Relaxed structures: P-3m1 TiSe2(0001) on C2/m BiSe2(100)

14 cells of TiSe2(0001) on 3 of BiSe2(100), with [10-10] along [010]; the film is strained by +4.4% and −4.8% in the plane and +0.8% along its normal. The learned potential PET-MAD placed the film on the substrate, for up to three pairs of terminations. DFT then relaxed up to 6 Å on each side of the interface, with the rest of the substrate held and the rest of the film rigid, and the same atoms of each slab alone.

The interface (48 Bi, 152 Se and 28 Ti atoms), relaxed in r2SCAN+rVV10:
228
Lattice="-12.4865 0 0 -4.1622 -12.1382 0 0 0 51.2" pbc="T T F"
Se -12.465 -11.641 6.681
Se -8.303 -11.641 6.681
Se -4.141 -11.641 6.681
Bi -15.095 -7.872 7.417
Bi -10.932 -7.872 7.417
Bi -6.77 -7.872 7.417
Se -14.203 -5.537 7.889
Se -10.04 -5.537 7.889
Se -5.878 -5.537 7.889
Bi -10.379 -0.064 8.47
Bi -6.217 -0.064 8.47
Bi -2.055 -0.064 8.47
Se -12.471 -2.194 8.64
Se -8.309 -2.194 8.64
Se -4.147 -2.194 8.64
Se -13.057 -8.065 9.29
Se -8.895 -8.065 9.29
Se -4.733 -8.065 9.29
Se -12.473 -10.218 10.28
Se -8.311 -10.218 10.28
Se -4.149 -10.218 10.28
Se -12.475 -3.223 10.79
Se -8.312 -3.223 10.79
Se -4.15 -3.223 10.79
Bi -10.384 -5.235 11.17
Bi -6.222 -5.235 11.17
Bi -2.059 -5.235 11.17
Se -10.443 -0.433 11.87
Se -6.281 -0.433 11.87
Se -2.118 -0.433 11.87
Bi -14.568 -9.893 12.409
Bi -10.405 -9.893 12.409
Bi -6.243 -9.893 12.409
Se -12.486 -6.965 12.56
Se -8.324 -6.965 12.56
Se -4.162 -6.965 12.56
Se -10.405 -4.004 13.642
Se -6.243 -4.004 13.642
Se -2.081 -4.004 13.642
Bi -12.486 -1.076 13.792
Bi -8.324 -1.076 13.792
Bi -4.162 -1.076 13.792
Se -12.486 -10.545 14.363
Se -8.324 -10.545 14.363
Se -4.162 -10.545 14.363
Bi -12.486 -5.651 14.952
Bi -8.324 -5.651 14.952
Bi -4.162 -5.651 14.952
Se -14.568 -7.713 15.292
Se -10.405 -7.713 15.292
Se -6.243 -7.713 15.292
Se -10.405 -0.873 15.946
Se -6.243 -0.873 15.946
Se -2.081 -0.873 15.946
Se -10.405 -3.046 16.911
Se -6.243 -3.046 16.911
Se -2.081 -3.046 16.911
Se -14.568 -8.345 17.565
Se -10.405 -8.345 17.565
Se -6.243 -8.345 17.565
Bi -12.486 -10.407 17.905
Bi -8.324 -10.407 17.905
Bi -4.162 -10.407 17.905
Se -12.486 -5.513 18.493
Se -8.324 -5.513 18.493
Se -4.162 -5.513 18.493
Bi -12.486 -2.844 19.064
Bi -8.324 -2.844 19.064
Bi -4.162 -2.844 19.064
Se -14.568 -12.054 19.215
Se -10.405 -12.054 19.215
Se -6.243 -12.054 19.215
Se -12.487 -9.093 20.297
Se -8.324 -9.093 20.297
Se -4.162 -9.093 20.297
Bi -14.568 -6.165 20.448
Bi -10.405 -6.165 20.448
Bi -6.243 -6.165 20.448
Se -10.405 -3.496 21.019
Se -6.243 -3.496 21.019
Se -2.081 -3.496 21.019
Bi -14.568 -10.74 21.607
Bi -10.405 -10.74 21.607
Bi -6.243 -10.74 21.607
Se -12.486 -0.664 21.947
Se -8.324 -0.664 21.947
Se -4.162 -0.664 21.947
Se -12.486 -5.962 22.601
Se -8.324 -5.962 22.601
Se -4.162 -5.962 22.601
Se -12.486 -8.136 23.567
Se -8.324 -8.136 23.567
Se -4.162 -8.136 23.567
Se -12.486 -1.296 24.221
Se -8.324 -1.296 24.221
Se -4.162 -1.296 24.221
Bi -10.405 -3.358 24.56
Bi -6.243 -3.358 24.56
Bi -2.081 -3.358 24.56
Se -14.568 -10.602 25.149
Se -10.405 -10.602 25.149
Se -6.243 -10.602 25.149
Bi -14.568 -7.933 25.72
Bi -10.405 -7.933 25.72
Bi -6.243 -7.933 25.72
Se -12.486 -5.005 25.871
Se -8.324 -5.005 25.871
Se -4.162 -5.005 25.871
Se -10.405 -2.044 26.952
Se -6.243 -2.044 26.952
Se -2.081 -2.044 26.952
Bi -12.486 -11.254 27.103
Bi -8.324 -11.254 27.103
Bi -4.162 -11.254 27.103
Se -12.479 -8.556 27.593
Se -4.141 -8.572 27.628
Se -8.289 -8.591 27.665
Bi -8.334 -3.75 28.292
Bi -12.508 -3.721 28.282
Bi -4.156 -3.747 28.281
Se -2.06 -5.762 28.626
Se -10.413 -5.776 28.698
Se -6.248 -5.792 28.752
Se -14.57 -10.929 29.22
Se -6.199 -11.096 29.257
Se -10.463 -11.026 29.32
Se -0.994 -0.907 30.171
Se -9.578 -0.842 30.175
Se -4.806 -1.43 30.591
Bi -12.816 -8.782 30.837
Se -14.716 -6.692 30.801
Bi -8.589 -8.974 30.872
Se -6.392 -6.813 30.899
Se -10.507 -6.745 30.863
Bi -4.459 -8.986 30.963
Se -4.019 -3.456 31.629
Bi -7.103 -0.37 31.628
Se -12.448 -3.497 31.938
Se -8.31 -3.048 31.916
Bi -2.054 -1.818 32.502
Se -6.476 -9.724 32.65
Se -10.654 -9.517 32.675
Se -14.782 -9.4 32.696
Bi -10.509 -1.776 32.694
Se -3.892 -6.611 35.436
Se -6.872 -4.862 35.43
Se -6.527 -1.376 35.444
Se -13.664 -11.797 35.492
Se -7.463 -11.77 35.484
Se -4.162 -10.075 35.492
Se -13.384 -8.338 35.515
Se -7.149 -8.342 35.501
Se -10.13 -6.624 35.478
Se -13.086 -4.887 35.466
Se -9.859 -3.131 35.482
Se -3.551 -3.127 35.452
Se -12.81 -1.376 35.48
Se -10.415 -10.06 35.601
Ti -5.326 -11.772 37.031
Ti -11.666 -11.729 37.035
Ti -14.663 -9.997 37.032
Ti -8.287 -10.026 37.047
Ti -5.157 -8.276 36.982
Ti -14.241 -6.619 37.005
Ti -8.123 -6.525 36.994
Ti -4.722 -4.888 36.969
Ti -11.123 -4.846 37.002
Ti -7.646 -3.125 36.972
Ti -1.584 -3.094 37
Ti -4.525 -1.307 36.996
Ti -11.266 -8.325 37.083
Ti -10.644 -1.388 37.059
Se -15.813 -11.722 38.544
Se -3.007 -8.247 38.537
Se -5.958 -6.505 38.509
Se -8.938 -4.766 38.496
Se -2.748 -4.779 38.512
Se -11.919 -3.058 38.516
Se -5.695 -3.051 38.489
Se -8.656 -1.331 38.537
Se -2.394 -1.329 38.522
Se -9.518 -11.75 38.557
Se -12.527 -10.004 38.568
Se -6.286 -9.973 38.556
Se -9.252 -8.214 38.573
Se -12.261 -6.496 38.569
Se -13.736 -11.655 41.567
Se -7.493 -11.655 41.567
Se -10.466 -9.921 41.567
Se -4.222 -9.921 41.567
Se -13.439 -8.187 41.567
Se -7.195 -8.187 41.567
Se -10.168 -6.453 41.567
Se -3.925 -6.453 41.567
Se -13.141 -4.718 41.567
Se -6.898 -4.718 41.567
Se -9.871 -2.985 41.567
Se -3.628 -2.985 41.567
Se -12.844 -1.25 41.567
Se -6.601 -1.25 41.567
Ti -11.67 -11.605 43.089
Ti -5.427 -11.605 43.089
Ti -14.643 -9.871 43.089
Ti -8.4 -9.871 43.089
Ti -11.373 -8.137 43.089
Ti -5.13 -8.137 43.089
Ti -14.346 -6.403 43.089
Ti -8.103 -6.403 43.089
Ti -11.076 -4.668 43.089
Ti -4.832 -4.668 43.089
Ti -7.805 -2.934 43.089
Ti -1.562 -2.934 43.089
Ti -10.778 -1.2 43.089
Ti -4.535 -1.2 43.089
Se -15.849 -11.575 44.614
Se -9.606 -11.575 44.614
Se -12.579 -9.841 44.614
Se -6.335 -9.841 44.614
Se -9.308 -8.107 44.614
Se -3.065 -8.107 44.614
Se -12.281 -6.373 44.614
Se -6.038 -6.373 44.614
Se -9.011 -4.639 44.614
Se -2.768 -4.639 44.614
Se -11.984 -2.905 44.614
Se -5.741 -2.905 44.614
Se -8.714 -1.171 44.614
Se -2.47 -1.171 44.614

The strained slab of P-3m1 TiSe2(0001) alone (56 Se and 28 Ti atoms), relaxed in r2SCAN+rVV10:
84
Lattice="-12.4865 0 0 -4.1622 -12.1382 0 0 0 22.4" pbc="T T F"
Se -13.679 -11.823 6.608
Se -7.479 -11.806 6.611
Se -10.45 -10.072 6.611
Se -4.166 -10.089 6.608
Se -7.14 -8.356 6.608
Se -13.422 -8.337 6.611
Se -10.112 -6.621 6.608
Se -3.91 -6.603 6.611
Se -13.086 -4.887 6.608
Se -6.884 -4.87 6.611
Se -3.573 -3.154 6.609
Se -9.856 -3.136 6.611
Se -12.83 -1.401 6.61
Se -6.545 -1.42 6.609
Ti -11.699 -11.75 8.13
Ti -14.677 -10.02 8.13
Ti -5.163 -8.281 8.129
Ti -8.135 -6.545 8.13
Ti -11.108 -4.816 8.13
Ti -1.59 -3.082 8.128
Ti -4.56 -1.343 8.129
Ti -5.305 -11.823 8.156
Ti -8.278 -10.085 8.156
Ti -11.252 -8.355 8.155
Ti -14.227 -6.624 8.156
Ti -4.709 -4.884 8.156
Ti -7.678 -3.148 8.155
Ti -10.654 -1.42 8.154
Se -15.818 -11.727 9.668
Se -9.536 -11.745 9.664
Se -12.508 -10.01 9.664
Se -6.304 -9.994 9.668
Se -9.277 -8.26 9.667
Se -2.993 -8.277 9.665
Se -12.25 -6.525 9.667
Se -5.968 -6.543 9.664
Se -8.941 -4.808 9.663
Se -2.736 -4.792 9.668
Se -11.914 -3.074 9.664
Se -5.71 -3.058 9.668
Se -8.684 -1.324 9.668
Se -2.401 -1.341 9.664
Se -13.744 -11.683 12.679
Se -7.501 -11.683 12.679
Se -10.474 -9.949 12.679
Se -4.231 -9.949 12.679
Se -13.447 -8.215 12.679
Se -7.204 -8.215 12.679
Se -10.177 -6.481 12.679
Se -3.933 -6.481 12.679
Se -13.15 -4.747 12.679
Se -6.907 -4.747 12.679
Se -9.879 -3.013 12.679
Se -3.636 -3.013 12.679
Se -12.852 -1.279 12.679
Se -6.609 -1.279 12.679
Ti -11.679 -11.633 14.201
Ti -5.435 -11.633 14.201
Ti -14.651 -9.899 14.201
Ti -8.408 -9.899 14.201
Ti -11.381 -8.165 14.201
Ti -5.138 -8.165 14.201
Ti -14.354 -6.431 14.201
Ti -8.111 -6.431 14.201
Ti -11.084 -4.697 14.201
Ti -4.841 -4.697 14.201
Ti -7.814 -2.963 14.201
Ti -1.57 -2.963 14.201
Ti -10.787 -1.229 14.201
Ti -4.543 -1.229 14.201
Se -15.857 -11.603 15.725
Se -9.614 -11.603 15.725
Se -12.587 -9.869 15.725
Se -6.344 -9.869 15.725
Se -9.317 -8.135 15.725
Se -3.073 -8.135 15.725
Se -12.29 -6.401 15.725
Se -6.046 -6.401 15.725
Se -9.019 -4.667 15.725
Se -2.776 -4.667 15.725
Se -11.992 -2.933 15.725
Se -5.749 -2.933 15.725
Se -8.722 -1.199 15.725
Se -2.479 -1.199 15.725
